Relaxed surfaces of Ca4NiAu7 (P1)

Miller indices refer to the conventional cell with roughly a = 5.8 Å, b = 5.8 Å, c = 9.1 Å, alpha = 112.8°, beta = 112.8°, gamma = 75.0°. A slab's termination, or an adsorbate's site, needn't be the most stable one. Unless it was free, the lattice is the bulk crystal's, which may come from another functional.

A (001) slab (7 Au, 4 Ca and 1 Ni atoms), relaxed in RPBE with the first 4 atoms held:
12
Lattice="5.9265 0 0 -1.4475 5.8097 0 0 0 21.7667" pbc="T T F"
Au 4.757 0.505 10.304
Au 1.612 3.535 10.313
Au -0.243 5.325 11.446
Ni 2.872 1.709 11.513
Au 4.973 0.191 7.52
Au 1.386 3.848 7.528
Ca 1.868 0.791 8.788
Ca 4.51 3.409 9.135
Ca -0.071 2.213 12.688
Ca 2.741 4.665 12.908
Au 2.972 1.662 14.042
Au -0.277 4.973 14.252

A (001) slab (7 Au, 4 Ca and 1 Ni atoms), relaxed in RPBE with the first 6 atoms held:
12
Lattice="5.9265 0 0 -1.4475 5.8097 0 0 0 21.7667" pbc="T T F"
Au 4.973 0.191 6.27
Au 1.386 3.848 6.278
Ca 1.868 0.791 7.538
Ca 4.51 3.409 7.885
Au 4.757 0.505 9.054
Au 1.612 3.535 9.063
Au -0.275 5.263 10.199
Ni 2.955 1.79 10.286
Ca -0.031 2.205 11.444
Ca 2.753 4.682 11.662
Au 2.992 1.68 12.807
Au -0.26 5.025 13.003

A (001) slab (7 Au, 4 Ca and 1 Ni atoms), relaxed in RPBE with the first 6 atoms held:
12
Lattice="5.9265 0 0 -1.4475 5.8097 0 0 0 21.7667" pbc="T T F"
Au -0.277 4.973 6.265
Au 2.972 1.662 6.475
Ca 2.741 4.665 7.609
Ca -0.071 2.213 7.829
Ni 2.872 1.709 9.003
Au -0.243 5.325 9.071
Au 4.78 0.545 10.224
Au 1.538 3.491 10.208
Ca 4.455 3.426 11.372
Ca 1.879 0.763 11.738
Au 4.968 0.173 13.006
Au 1.385 3.816 12.994

A (001) slab with CO added as an adsorbate (7 Au, 1 C, 4 Ca, 1 Ni and 1 O atoms), relaxed in RPBE with the first 6 atoms held:
14
Lattice="5.9265 0 0 -1.4475 5.8097 0 0 0 21.7667" pbc="T T F"
Au 4.973 0.191 6.27
Au 1.386 3.848 6.278
Ca 1.868 0.791 7.538
Ca 4.51 3.409 7.885
Au 4.757 0.505 9.054
Au 1.612 3.535 9.063
Au -0.261 5.28 10.192
Ni 2.983 1.808 10.473
Ca -0.025 2.215 11.417
Ca 2.743 4.7 11.633
Au 2.972 1.714 12.929
Au -0.294 5.019 12.987
C 3.115 1.838 14.96
O 3.404 2.18 16.023

A (001) slab with CO added as an adsorbate (7 Au, 1 C, 4 Ca, 1 Ni and 1 O atoms), relaxed in RPBE with the first 6 atoms held:
14
Lattice="5.9265 0 0 -1.4475 5.8097 0 0 0 21.7667" pbc="T T F"
Au 4.973 0.191 6.27
Au 1.386 3.848 6.278
Ca 1.868 0.791 7.538
Ca 4.51 3.409 7.885
Au 4.757 0.505 9.054
Au 1.612 3.535 9.063
Au -0.279 5.252 10.183
Ni 2.96 1.794 10.264
Ca -0.043 2.204 11.407
Ca 2.744 4.681 11.711
Au 2.918 1.684 12.782
Au -0.306 5.104 12.984
C 2.943 4.456 14.386
O 3.021 4.344 15.526
